Relaxed structures from a DFT study of the intrinsic stacking fault on (111) in a random zinc-blende In0.25Ga0.75P alloy

They can include metastable forms and reference structures, such as a clean host or a free molecule. Learned potentials proposed many of the starting structures, and made any amorphous part.

The alloy (54 Ga, 18 In and 72 P atoms), relaxed in r2SCAN:
144
Lattice="11.8055 -6.8159 0 0 13.6318 0 1.9676 1.136 19.3059" pbc="T T T"
Ga 7.941 -2.238 0.353
Ga 11.831 -2.241 0.368
Ga 9.844 1.143 0.395
Ga 1.95 1.161 0.399
Ga 5.97 1.202 0.407
Ga 7.871 4.525 0.437
Ga 11.804 4.515 0.411
Ga 3.9 4.568 0.382
Ga 1.891 7.915 0.384
In 5.897 7.899 0.406
In 9.889 7.953 0.382
In 3.875 11.349 0.419
P 7.924 -2.433 2.698
P 11.93 -2.335 2.742
P 1.841 1.059 2.773
P 6.057 1.22 2.761
P 9.869 1.244 2.765
P 11.763 4.542 2.792
P 7.871 4.617 2.821
P 3.948 4.721 2.752
P 1.929 7.945 2.78
P 9.82 7.933 2.913
P 5.898 7.957 2.933
P 3.78 11.262 2.927
In 3.912 2.322 3.545
Ga 11.77 -4.549 3.602
In 5.924 -1.184 3.559
In 9.879 -1.141 3.624
Ga 11.821 2.303 3.589
Ga 7.958 2.371 3.604
Ga 1.969 5.708 3.602
Ga 5.92 5.713 3.643
Ga 9.841 5.682 3.642
Ga 3.885 9.009 3.645
Ga 1.866 12.457 3.605
Ga 7.869 9.047 3.667
P 11.644 -4.439 5.972
P 11.839 2.27 5.992
P 8.05 2.378 6.001
P 1.934 5.678 6.018
P 5.934 5.681 6.028
P 9.852 5.714 6.039
P 3.931 8.91 6.009
P 1.843 12.429 5.965
P 6.027 -1.226 6.07
P 3.919 2.402 6.067
P 7.853 9.097 6.062
P 9.836 -1.112 6.153
Ga 11.782 -2.25 6.845
In 1.862 1.157 6.847
In 5.98 1.164 6.826
Ga 9.923 1.154 6.831
Ga 11.759 4.509 6.837
Ga 3.942 4.63 6.803
Ga 7.909 4.608 6.822
Ga 1.952 7.926 6.811
Ga 5.922 7.928 6.833
Ga 9.798 7.976 6.835
Ga 7.924 -2.301 6.918
In 3.916 11.288 6.877
P 11.731 -2.362 9.224
P 10.001 1.063 9.209
P 11.787 4.525 9.24
P 4.044 4.617 9.164
P 7.891 4.692 9.21
P 5.91 8.025 9.23
P 9.806 7.975 9.241
P 1.999 8.079 9.189
P 7.875 -2.272 9.299
P 5.905 0.985 9.332
P 1.807 1.039 9.363
P 3.92 11.362 9.419
In 7.937 2.285 10.017
Ga 11.854 2.279 10.034
Ga 9.873 5.729 10.002
Ga 5.92 5.782 9.989
Ga 11.734 -4.567 10.085
Ga 5.914 -1.209 10.147
Ga 9.855 -1.169 10.056
In 3.888 2.261 10.102
In 1.956 5.709 10.081
Ga 3.95 9.095 10.07
Ga 7.873 9.116 10.054
Ga 1.915 12.434 10.125
P 5.784 5.759 12.347
P 11.948 2.177 12.41
P 9.949 5.746 12.37
P 3.951 9.059 12.449
P 7.872 9.25 12.431
P 11.792 -4.522 12.458
P 5.895 -1.148 12.526
P 9.878 -1.134 12.451
P 7.875 2.162 12.509
P 1.947 12.439 12.495
P 3.784 2.18 12.62
P 1.96 5.642 12.615
Ga 9.87 -3.384 13.242
Ga 11.848 6.859 13.231
Ga 2.013 10.173 13.237
Ga 3.894 -0.083 13.289
Ga 7.903 -0.057 13.252
Ga 11.817 -0.022 13.293
In 5.855 3.428 13.309
In 9.912 3.39 13.296
Ga 3.894 6.83 13.297
In 7.863 6.867 13.262
Ga 5.868 10.224 13.254
Ga 1.908 3.386 13.358
P 9.97 -3.467 15.616
P 7.972 0.056 15.604
P 11.811 6.913 15.602
P 2.011 10.108 15.607
P 5.795 10.139 15.631
P 3.836 -0.108 15.657
P 11.805 0.01 15.678
P 1.985 3.404 15.734
P 3.915 6.794 15.683
P 9.722 3.381 15.814
P 5.886 3.585 15.815
P 7.859 6.841 15.797
In 7.887 -2.312 16.422
Ga 9.861 7.943 16.439
Ga 3.873 11.276 16.448
Ga 11.843 -2.253 16.456
Ga 1.966 1.127 16.458
Ga 9.867 1.129 16.522
In 5.882 1.16 16.506
Ga 3.898 4.582 16.534
In 11.824 4.559 16.512
Ga 1.97 7.909 16.477
Ga 5.842 7.924 16.483
Ga 7.853 4.607 16.604
P 11.848 -2.157 18.824
P 2.099 1.046 18.831
P 9.874 7.82 18.797
P 5.76 7.915 18.846
P 3.813 11.259 18.829
P 7.979 -2.212 18.923
P 9.854 1.161 18.91
P 3.915 4.553 18.916
P 1.93 7.949 18.878
P 5.934 1.278 19.035
P 11.802 4.547 19.032
P 7.865 4.589 18.968

The alloy (54 Ga, 18 In and 72 P atoms), relaxed in r2SCAN:
144
Lattice="11.8055 -6.8159 0 0 13.6318 0 -1.9676 1.136 19.3076" pbc="T T T"
In 9.886 -5.675 0.396
Ga 7.931 -2.224 0.361
Ga 9.835 1.143 0.393
Ga 1.96 1.161 0.406
Ga 5.962 1.193 0.386
Ga 7.857 4.516 0.424
Ga 0.021 4.581 0.369
Ga 3.9 4.556 0.384
Ga 1.898 7.917 0.379
In 5.881 7.893 0.407
Ga 0.007 11.33 0.419
In 3.889 11.344 0.395
P 7.904 -2.406 2.71
P 6.048 1.205 2.735
P 0.126 4.494 2.742
P 1.873 1.063 2.783
P 9.852 1.239 2.762
P 7.846 4.595 2.802
P 3.955 4.703 2.756
P 1.945 7.95 2.775
P -0.022 11.352 2.804
P 5.87 7.95 2.934
P 9.82 7.939 2.931
P 3.808 11.261 2.897
In 5.907 -1.163 3.622
In 9.875 -1.14 3.643
Ga -0.006 2.274 3.587
In 3.947 2.318 3.6
Ga 7.924 2.347 3.598
Ga 1.989 5.715 3.585
Ga 9.818 5.653 3.586
Ga 0.013 9.09 3.566
Ga 7.835 9.06 3.626
Ga 1.912 12.451 3.594
Ga 5.913 5.709 3.656
Ga 3.88 9.038 3.678
P 2.062 12.423 5.947
P 7.702 -4.436 5.992
P 7.909 2.271 5.999
P -0.007 2.416 5.951
P 9.733 5.593 5.95
P 2.002 5.696 5.991
P 5.916 5.711 6.049
P 0.011 8.926 5.951
P 4.108 2.376 6.139
P 3.904 9.077 6.066
P 5.906 -1.108 6.155
P 9.806 -1.135 6.18
Ga 9.844 1.145 6.825
In 2.004 1.151 6.817
Ga 7.832 4.509 6.837
Ga 0.036 4.617 6.808
Ga 3.966 4.631 6.847
Ga 1.972 7.929 6.83
Ga 5.859 7.971 6.844
In 9.756 7.973 6.801
Ga 7.827 -2.259 6.896
Ga 6.003 1.147 6.867
In 0.001 11.287 6.868
Ga 3.959 11.343 6.861
P 6.078 1.059 9.236
P 9.881 1.279 9.201
P 7.853 4.53 9.24
P 0.13 4.595 9.169
P 3.954 4.706 9.23
P 1.965 8.022 9.228
P 5.868 7.978 9.247
P 7.785 -2.366 9.261
P 3.923 -2.265 9.262
P 1.956 0.974 9.321
P 9.683 7.858 9.329
P -0.01 11.362 9.409
In 3.994 2.282 9.996
Ga 7.927 2.287 10.048
Ga 5.941 5.735 10.012
Ga 1.984 5.784 10.004
Ga 3.929 9.124 10.037
Ga 5.903 -1.175 10.065
In 9.839 -1.107 10.063
In -0.052 2.248 10.115
Ga 9.789 5.625 10.111
Ga 0.02 9.102 10.082
Ga 7.804 9.054 10.087
Ga 1.976 12.42 10.147
P 8.014 2.18 12.419
P 6.017 5.748 12.377
P 1.846 5.765 12.358
P 3.935 9.256 12.419
P 7.861 -4.528 12.46
P 5.935 -1.137 12.456
P 3.933 2.16 12.495
P 9.819 5.626 12.486
P 0.018 9.063 12.457
P 1.959 12.483 12.526
P 9.832 -1.175 12.605
P -0.156 2.178 12.628
Ga 5.936 -3.388 13.239
Ga 9.885 3.362 13.24
Ga 7.918 6.857 13.24
Ga 3.964 -0.056 13.251
Ga 7.883 -0.025 13.288
In 1.919 3.429 13.303
In 5.97 3.388 13.291
Ga -0.046 6.831 13.301
In 3.93 6.875 13.259
Ga 1.936 10.225 13.258
Ga -0.043 13.546 13.291
Ga 9.776 -3.427 13.362
P 6.041 -3.471 15.614
P 4.039 0.056 15.6
P 9.885 3.295 15.609
P 7.881 6.913 15.612
P 1.865 10.137 15.634
P 9.854 -3.41 15.741
P 7.874 0.008 15.675
P -0.021 6.794 15.686
P -0.1 13.522 15.657
P 5.791 3.382 15.808
P 1.949 3.585 15.808
P 3.929 6.842 15.795
Ga 5.929 7.944 16.448
Ga -0.058 11.276 16.448
In 3.96 11.318 16.417
Ga 7.906 -2.252 16.465
Ga 5.934 1.129 16.513
Ga 9.841 1.096 16.479
In 1.947 1.16 16.494
Ga -0.037 4.581 16.537
In 7.892 4.559 16.518
Ga 1.909 7.92 16.481
Ga 9.84 7.945 16.47
Ga 3.917 4.605 16.592
P 7.904 -2.152 18.836
P 5.935 7.821 18.809
P 1.819 7.903 18.843
P -0.12 11.259 18.826
P -1.837 14.682 18.847
P 4.054 -2.221 18.917
P 9.798 1.139 18.882
P 5.915 1.163 18.897
P -0.024 4.553 18.92
P 1.994 1.273 19.02
P 7.868 4.549 19.039
P 3.923 4.581 18.953

The alloy (54 Ga, 18 In and 72 P atoms), relaxed in r2SCAN:
144
Lattice="11.8055 -6.8159 0 0 13.6318 0 0 -2.272 19.3069" pbc="T T T"
In 9.895 -5.672 0.385
In 3.881 -2.275 0.441
Ga 7.927 -2.233 0.369
Ga 9.827 1.14 0.382
Ga 1.952 1.17 0.388
Ga 5.961 1.198 0.388
Ga 7.862 4.515 0.428
Ga 0.017 4.565 0.367
Ga 3.905 4.554 0.371
Ga 1.891 7.909 0.385
In 5.899 7.887 0.397
Ga 0.002 11.335 0.427
P 7.907 -2.417 2.721
P 6.044 1.219 2.738
P 9.836 1.242 2.748
P 0.12 4.464 2.742
P 3.96 4.698 2.739
P 1.858 1.08 2.758
P 7.849 4.601 2.809
P 11.768 4.554 2.814
P 1.932 7.937 2.779
P 9.834 -5.681 2.916
P 5.906 7.944 2.921
P 3.799 -2.348 2.954
Ga 11.794 2.284 3.544
Ga 11.799 -4.561 3.644
Ga 1.881 -1.132 3.609
In 5.935 -1.144 3.636
In 9.887 -1.136 3.619
In 3.927 2.314 3.586
Ga 7.92 2.358 3.612
Ga 1.982 5.678 3.561
Ga 9.803 5.688 3.602
Ga 3.901 9.012 3.617
Ga 7.869 -4.583 3.655
Ga 5.909 5.704 3.654
P 11.701 2.194 5.919
P 1.981 5.514 5.949
P 7.866 -4.509 6.042
P 11.782 -4.535 6.046
P 1.938 -0.991 5.967
P 7.892 2.318 6.022
P 5.885 5.666 6.049
P 9.672 5.763 5.973
P 4.029 8.986 5.967
P 9.876 -1.139 6.146
P 3.973 2.287 6.125
P 6.086 -1.032 6.168
Ga 9.798 -5.658 6.809
In 3.966 -2.265 6.796
Ga 1.971 1.21 6.816
Ga 0.024 4.528 6.835
Ga 7.829 4.561 6.845
In 11.717 4.555 6.816
Ga 5.949 7.928 6.843
Ga 7.958 -2.289 6.892
Ga 9.804 1.131 6.851
Ga 5.961 1.224 6.876
Ga 3.947 4.543 6.851
In 1.952 7.872 6.867
P 9.753 -5.768 9.198
P 2.078 1.187 9.175
P 3.939 4.628 9.243
P 7.834 4.569 9.246
P 0.058 4.667 9.209
P 5.903 7.96 9.248
P 3.919 -2.435 9.308
P 8.038 -2.369 9.253
P 9.823 1.131 9.252
P 5.936 1.294 9.254
P 11.647 4.446 9.339
P 1.952 7.952 9.408
In 5.957 -1.136 10.001
Ga 9.901 -1.129 10.032
Ga 7.915 2.332 10.031
Ga 3.949 2.377 9.993
Ga 5.903 5.724 10.042
Ga 7.88 -4.598 10.064
In 11.79 -4.528 10.074
In 1.914 -1.163 10.114
Ga 11.759 2.217 10.125
Ga 1.99 5.695 10.093
Ga 9.768 5.66 10.067
Ga 3.947 9.01 10.133
P 9.986 -1.229 12.41
P 7.987 2.344 12.389
P 3.811 2.355 12.35
P 9.827 5.704 12.447
P 5.905 5.851 12.422
P 7.908 -4.553 12.455
P 5.901 -1.252 12.498
P 11.79 2.218 12.495
P 1.986 5.658 12.465
P 3.929 9.073 12.516
P 11.795 -4.586 12.61
P 1.814 -1.233 12.628
Ga 5.933 -3.469 13.246
Ga 9.889 3.457 13.235
Ga 0.046 6.77 13.247
Ga 7.905 6.835 13.246
Ga 9.849 -3.43 13.287
In 3.887 0.02 13.302
In 7.941 -0.023 13.287
Ga 1.921 3.423 13.297
In 5.892 3.469 13.257
Ga 3.904 6.82 13.262
Ga 1.931 10.137 13.292
Ga 11.743 -6.838 13.36
P 6.004 -3.352 15.597
P 9.85 3.511 15.604
P 0.047 6.705 15.618
P 3.831 6.735 15.639
P 8.002 6.757 15.62
P 9.837 -3.396 15.673
P 0.014 0 15.737
P 1.945 3.391 15.682
P 1.87 10.115 15.659
P 7.759 -0.026 15.805
P 3.917 0.179 15.807
P 5.894 3.439 15.793
Ga 7.898 4.536 16.442
In 5.922 7.916 16.43
Ga 9.871 -5.657 16.458
Ga 7.897 -2.279 16.512
In 3.915 -2.247 16.498
Ga 1.929 1.177 16.527
In 9.858 1.157 16.515
Ga 0 4.502 16.481
Ga 3.875 4.516 16.483
Ga 1.91 7.871 16.462
Ga 0.003 11.353 16.463
Ga 5.887 1.199 16.587
P 9.866 -5.561 18.828
P 7.915 4.407 18.8
P 3.79 4.498 18.845
P 1.851 7.852 18.846
P 0.133 11.27 18.836
P 6.007 -5.624 18.933
P 7.876 -2.252 18.897
P 11.762 -2.28 18.885
P 1.944 1.148 18.906
P 5.896 1.174 18.947
P 3.961 -2.133 19.025
P 9.837 1.14 19.036

The alloy (54 Ga, 18 In and 72 P atoms), relaxed in r2SCAN:
144
Lattice="11.8055 -6.8159 0 0 13.6318 0 -1.9676 1.136 19.3063" pbc="T T T"
In 9.897 -5.68 0.41
Ga 7.941 -2.24 0.361
Ga 9.828 1.141 0.388
Ga 1.954 1.172 0.39
Ga 5.955 1.192 0.397
Ga 7.858 4.512 0.434
Ga 0.026 4.581 0.377
Ga 3.899 4.562 0.384
Ga 1.894 7.926 0.396
In 5.897 7.891 0.405
Ga -0.006 11.331 0.41
In 3.889 11.342 0.407
P 7.924 -2.432 2.708
P 1.859 1.081 2.761
P 6.027 1.206 2.75
P 9.837 1.243 2.754
P 0.128 4.496 2.752
P 7.843 4.591 2.814
P 3.945 4.712 2.755
P 1.935 7.97 2.797
P -0.044 11.361 2.791
P 5.898 7.947 2.932
P 9.841 7.931 2.949
P 3.8 11.265 2.914
Ga 1.886 12.475 3.55
In 5.927 -1.182 3.585
In 9.878 -1.131 3.63
Ga -0.001 2.28 3.62
In 3.918 2.326 3.594
Ga 7.91 2.341 3.602
Ga 1.983 5.73 3.585
Ga 5.907 5.706 3.649
Ga 9.809 5.653 3.614
Ga 7.87 9.035 3.65
Ga -0.018 9.114 3.564
Ga 3.907 9.028 3.66
P 1.948 -1.125 5.876
P -0.132 9.036 5.939
P 7.839 2.252 5.994
P 0.009 2.434 5.989
P 9.706 5.586 5.981
P 5.902 5.686 6.03
P 1.981 5.764 5.979
P 4.052 9.018 6.024
P 7.904 9.066 6.023
P 6.054 -1.227 6.099
P 3.944 2.43 6.127
P 9.842 -1.116 6.158
Ga 9.815 -3.39 6.804
In 3.974 -0.008 6.843
Ga 9.776 3.361 6.817
Ga 1.953 3.541 6.803
Ga 5.96 3.461 6.831
Ga 0.01 6.837 6.799
Ga 3.963 6.805 6.838
Ga 7.852 6.808 6.809
In 1.95 10.179 6.832
In -0.065 13.657 6.817
Ga 7.887 0.026 6.863
Ga 5.972 10.166 6.864
P 9.707 -3.466 9.16
P 7.736 0.084 9.23
P 9.864 3.378 9.223
P 6.054 3.502 9.209
P 1.935 3.57 9.17
P 3.984 6.848 9.243
P 7.913 6.817 9.212
P 0.088 6.916 9.174
P 5.906 10.199 9.258
P 0.012 13.463 9.342
P 3.897 -0.164 9.36
P 1.979 10.198 9.372
In 3.966 2.29 9.983
Ga 7.916 2.293 10.045
Ga 5.961 5.731 10
Ga 1.988 5.785 9.994
Ga 7.838 9.053 10.036
Ga 5.902 -1.181 10.086
In 9.825 -1.103 10.056
In -0.038 2.245 10.085
Ga 9.815 5.617 10.062
Ga 0.011 9.101 10.066
Ga 3.958 9.101 10.07
Ga 1.956 12.411 10.173
P 7.883 -4.534 12.43
P 8.007 2.178 12.425
P 6.017 5.75 12.376
P 1.846 5.775 12.359
P 5.95 -1.149 12.481
P 3.917 2.16 12.49
P 9.823 5.621 12.46
P 0.004 9.076 12.454
P 3.952 9.257 12.452
P 9.834 -1.173 12.604
P -0.148 2.175 12.609
P 1.947 12.485 12.552
Ga 9.874 3.368 13.245
Ga 7.925 6.854 13.224
Ga 5.962 -3.4 13.251
Ga 9.787 -3.429 13.349
Ga 3.966 -0.058 13.252
Ga 7.888 -0.024 13.303
In 1.913 3.438 13.308
In 5.957 3.387 13.287
Ga -0.049 6.842 13.297
In 3.932 6.872 13.276
Ga 1.932 10.222 13.266
Ga -0.052 13.548 13.296
P 6.052 -3.474 15.623
P 4.037 0.057 15.601
P 9.881 3.3 15.613
P 7.882 6.913 15.597
P 1.862 10.139 15.64
P 9.858 -3.411 15.729
P 7.876 0.009 15.688
P -0.022 6.802 15.683
P -0.108 13.525 15.66
P 5.782 3.378 15.807
P 1.945 3.586 15.813
P 3.928 6.843 15.81
In 3.963 11.317 16.414
Ga 7.916 -2.255 16.467
Ga 5.931 1.127 16.519
Ga 9.842 1.1 16.486
In 1.943 1.159 16.496
Ga -0.039 4.588 16.53
In 7.884 4.561 16.51
Ga 1.906 7.924 16.492
Ga 5.936 7.939 16.451
Ga 9.834 7.947 16.465
Ga -0.062 11.279 16.453
Ga 3.915 4.603 16.6
P 7.917 -2.161 18.838
P 5.949 7.815 18.812
P -0.121 11.263 18.831
P -1.837 14.681 18.837
P 4.055 -2.222 18.916
P 9.801 1.14 18.89
P 5.91 1.155 18.905
P -0.023 4.56 18.91
P 1.82 7.912 18.854
P 1.991 1.27 19.022
P 7.861 4.545 19.03
P 3.922 4.579 18.961

The alloy (54 Ga, 18 In and 72 P atoms), relaxed in r2SCAN:
144
Lattice="11.8055 -6.8159 0 0 13.6318 0 0 -2.272 19.3032" pbc="T T T"
In 9.9 -5.678 0.408
In 3.889 -2.283 0.423
Ga 7.935 -2.239 0.371
Ga 9.823 1.144 0.39
Ga 1.952 1.171 0.394
Ga 5.956 1.19 0.401
Ga 7.855 4.511 0.429
Ga 11.802 4.513 0.42
Ga 0.027 4.582 0.364
Ga 3.898 4.57 0.374
Ga 1.89 7.924 0.395
In 5.901 7.89 0.412
P 7.92 -2.435 2.72
P 0.136 4.493 2.736
P 3.946 4.723 2.742
P 1.858 1.073 2.768
P 6.032 1.194 2.755
P 9.831 1.241 2.756
P 11.766 4.536 2.804
P 7.841 4.584 2.809
P 1.932 7.963 2.794
P 9.851 -5.705 2.946
P 3.81 -2.366 2.933
P 5.91 7.94 2.938
Ga 1.89 -1.164 3.574
In 5.935 -1.183 3.633
In 9.889 -1.138 3.611
Ga 0.002 2.289 3.62
In 3.921 2.336 3.554
Ga 7.905 2.342 3.614
Ga 11.784 2.284 3.572
Ga 9.805 5.647 3.604
Ga 1.981 5.726 3.588
Ga 3.91 9.016 3.644
Ga 7.885 -4.602 3.655
Ga 5.91 5.698 3.653
P 1.95 -1.131 5.907
P 7.924 -4.573 6.03
P 11.664 2.195 5.951
P 7.832 2.26 6.013
P 0.011 2.459 5.99
P 9.692 5.582 5.965
P 5.902 5.676 6.038
P 1.974 5.757 5.986
P 4.053 8.994 5.998
P 9.858 -1.125 6.131
P 3.947 2.46 6.074
P 6.061 -1.222 6.159
In 11.716 -6.769 6.766
Ga 5.969 -3.506 6.839
Ga 9.818 -3.373 6.837
In 3.97 0.053 6.822
Ga 9.781 3.366 6.817
Ga 1.973 3.534 6.81
Ga 0.007 6.811 6.837
Ga 3.957 6.787 6.833
Ga 7.844 6.802 6.817
In 1.953 10.144 6.808
Ga 7.942 0.031 6.867
Ga 5.938 3.456 6.862
P 5.877 -3.576 9.216
P 9.703 -3.339 9.211
P 8.015 0.109 9.236
P 9.878 3.412 9.218
P 2.033 3.513 9.185
P 0.036 6.804 9.235
P 3.949 6.782 9.235
P 7.869 6.802 9.223
P 11.662 -6.857 9.275
P 3.9 0.151 9.332
P 5.959 3.451 9.26
P 1.977 10.056 9.336
In 5.954 -1.157 9.991
Ga 9.886 -1.117 10.022
Ga 7.931 2.336 10.025
Ga 3.95 2.402 10.016
Ga 1.994 5.708 10.043
Ga 5.917 5.714 10.034
Ga 7.857 -4.585 10.053
In 11.781 -4.487 10.102
In 1.913 -1.184 10.138
Ga 11.784 2.218 10.074
Ga 9.78 5.647 10.052
Ga 3.943 8.991 10.093
P 9.981 -1.232 12.409
P 7.981 2.342 12.395
P 3.81 2.382 12.378
P 1.984 5.68 12.435
P 9.832 5.687 12.443
P 5.91 5.86 12.423
P 7.912 -4.553 12.456
P 5.896 -1.271 12.495
P 11.788 2.22 12.466
P 3.925 9.074 12.494
P 11.8 -4.571 12.637
P 1.813 -1.243 12.651
Ga 9.889 3.446 13.238
Ga 0.042 6.777 13.232
Ga 7.914 6.831 13.243
Ga 5.931 -3.482 13.251
Ga 9.846 -3.427 13.301
In 3.89 0.027 13.292
In 7.931 -0.03 13.284
Ga 1.92 3.452 13.308
In 5.899 3.482 13.277
Ga 3.904 6.825 13.252
Ga 1.928 10.126 13.293
Ga 11.741 -6.838 13.36
P 6 -3.36 15.6
P 9.852 3.504 15.606
P 0.046 6.706 15.604
P 3.83 6.737 15.629
P 8.011 6.753 15.618
P 9.835 -3.398 15.685
P 0.015 -0.003 15.737
P 1.945 3.401 15.69
P 1.869 10.107 15.658
P 7.751 -0.032 15.805
P 3.917 0.177 15.801
P 5.897 3.44 15.811
In 5.926 7.907 16.424
Ga 9.876 -5.661 16.467
Ga 7.892 -2.283 16.518
Ga 11.804 -2.306 16.482
In 3.912 -2.248 16.494
In 9.854 1.148 16.509
Ga 1.931 1.179 16.521
Ga 3.876 4.525 16.487
Ga 7.904 4.535 16.451
Ga 1.907 7.867 16.456
Ga 0.003 11.35 16.463
Ga 5.882 1.195 16.593
P 9.877 -5.565 18.838
P 7.918 4.409 18.811
P 3.789 4.514 18.848
P 1.849 7.856 18.836
P 0.133 11.27 18.837
P 6.017 -5.629 18.925
P 7.874 -2.254 18.903
P 11.763 -2.264 18.884
P 1.946 1.152 18.902
P 3.958 -2.134 19.022
P 9.829 1.139 19.029
P 5.887 1.171 18.956

The alloy (54 Ga, 18 In and 72 P atoms), relaxed in r2SCAN:
144
Lattice="11.8055 -6.8159 0 0 13.6318 0 1.9676 1.136 19.3094" pbc="T T T"
Ga 7.937 -2.244 0.36
Ga 11.831 -2.236 0.365
Ga 9.824 1.141 0.392
Ga 1.951 1.17 0.383
Ga 5.958 1.195 0.4
Ga 7.858 4.508 0.437
Ga 11.799 4.514 0.413
Ga 3.895 4.567 0.386
Ga 1.892 7.923 0.394
In 5.898 7.896 0.409
In 9.892 7.95 0.399
In 3.882 11.348 0.402
P 7.921 -2.434 2.707
P 11.94 -2.321 2.736
P 1.853 1.079 2.752
P 6.033 1.208 2.754
P 9.836 1.241 2.76
P 11.764 4.544 2.796
P 7.85 4.584 2.821
P 3.945 4.718 2.757
P 1.939 7.965 2.795
P 9.838 7.932 2.936
P 5.909 7.955 2.936
P 3.797 11.273 2.908
Ga 11.795 -4.534 3.598
In 5.925 -1.18 3.582
In 9.883 -1.142 3.612
In 3.913 2.324 3.572
Ga 7.912 2.336 3.632
Ga 11.793 2.291 3.562
Ga 1.978 5.727 3.597
Ga 5.916 5.71 3.638
Ga 9.812 5.66 3.615
Ga 3.911 9.036 3.645
Ga 1.884 12.478 3.559
Ga 7.881 9.042 3.668
P 11.678 2.207 5.935
P 1.944 12.51 5.89
P 11.8 -4.379 5.959
P 7.838 2.244 6.039
P 9.713 5.606 5.982
P 5.907 5.692 6.011
P 1.962 5.751 6.001
P 4.054 9.026 6.001
P 6.045 -1.228 6.095
P 9.843 -1.143 6.134
P 3.926 2.421 6.098
P 7.921 9.077 6.052
Ga 11.782 0.009 6.816
Ga 9.801 3.381 6.799
Ga 1.934 3.505 6.792
Ga 5.919 3.469 6.806
Ga 3.96 6.81 6.789
Ga 7.849 6.816 6.823
In 11.748 6.87 6.827
In 1.952 10.173 6.824
Ga 9.841 -3.388 6.863
In 3.975 -0.001 6.852
Ga 7.903 -0.024 6.865
Ga 5.97 10.167 6.863
P 7.849 -0.14 9.235
P 11.687 0.084 9.198
P 1.826 3.372 9.152
P 9.985 3.499 9.184
P 5.894 3.557 9.17
P 7.921 6.849 9.233
P 4.011 6.898 9.168
P 9.843 -3.425 9.256
P 5.921 10.183 9.259
P 3.939 -0.174 9.371
P 11.848 6.828 9.361
P 1.992 10.203 9.363
Ga 9.835 -1.163 10.045
In 7.915 2.278 9.984
Ga 9.878 5.719 10.026
Ga 5.924 5.78 9.979
Ga 7.886 9.107 10.044
Ga 11.773 -4.547 10.073
Ga 5.918 -1.228 10.103
In 3.897 2.256 10.066
Ga 11.83 2.281 10.059
In 1.948 5.717 10.075
Ga 3.973 9.09 10.062
Ga 1.954 12.442 10.148
P 5.781 5.77 12.348
P 11.93 2.173 12.438
P 9.94 5.738 12.399
P 7.884 9.256 12.431
P 11.818 -4.519 12.457
P 5.897 -1.155 12.503
P 9.88 -1.141 12.453
P 7.852 2.148 12.486
P 3.959 9.072 12.451
P 1.959 12.442 12.52
P 3.783 2.178 12.597
P 1.961 5.649 12.617
Ga 9.887 -3.389 13.244
Ga 7.9 -0.067 13.243
Ga 11.851 6.859 13.238
Ga 2.01 10.171 13.245
Ga 3.907 -0.079 13.293
Ga 11.813 -0.026 13.307
In 5.848 3.433 13.297
In 9.883 3.377 13.307
Ga 3.894 6.841 13.298
In 7.858 6.874 13.275
Ga 5.878 10.226 13.26
Ga 1.922 3.393 13.363
P 9.98 -3.471 15.619
P 7.973 0.054 15.594
P 11.814 6.914 15.608
P 2.014 10.109 15.614
P 5.8 10.144 15.636
P 3.844 -0.104 15.659
P 11.808 0.006 15.69
P 1.993 3.406 15.737
P 3.916 6.803 15.685
P 9.716 3.376 15.822
P 5.885 3.587 15.804
P 7.86 6.846 15.81
In 7.897 -2.312 16.419
Ga 11.848 -2.258 16.466
Ga 1.97 1.128 16.462
Ga 9.864 1.122 16.524
In 5.888 1.164 16.5
Ga 3.902 4.588 16.53
In 11.822 4.558 16.512
Ga 1.97 7.913 16.488
Ga 5.841 7.93 16.493
Ga 9.866 7.942 16.454
Ga 3.875 11.28 16.451
Ga 7.848 4.606 16.604
P 11.847 -2.162 18.836
P 2.096 1.046 18.835
P 9.877 7.812 18.815
P 3.81 11.262 18.831
P 7.983 -2.219 18.919
P 9.841 1.152 18.909
P 3.913 4.56 18.909
P 5.755 7.917 18.856
P 1.926 7.956 18.891
P 5.928 1.276 19.025
P 11.796 4.543 19.033
P 7.853 4.582 18.966
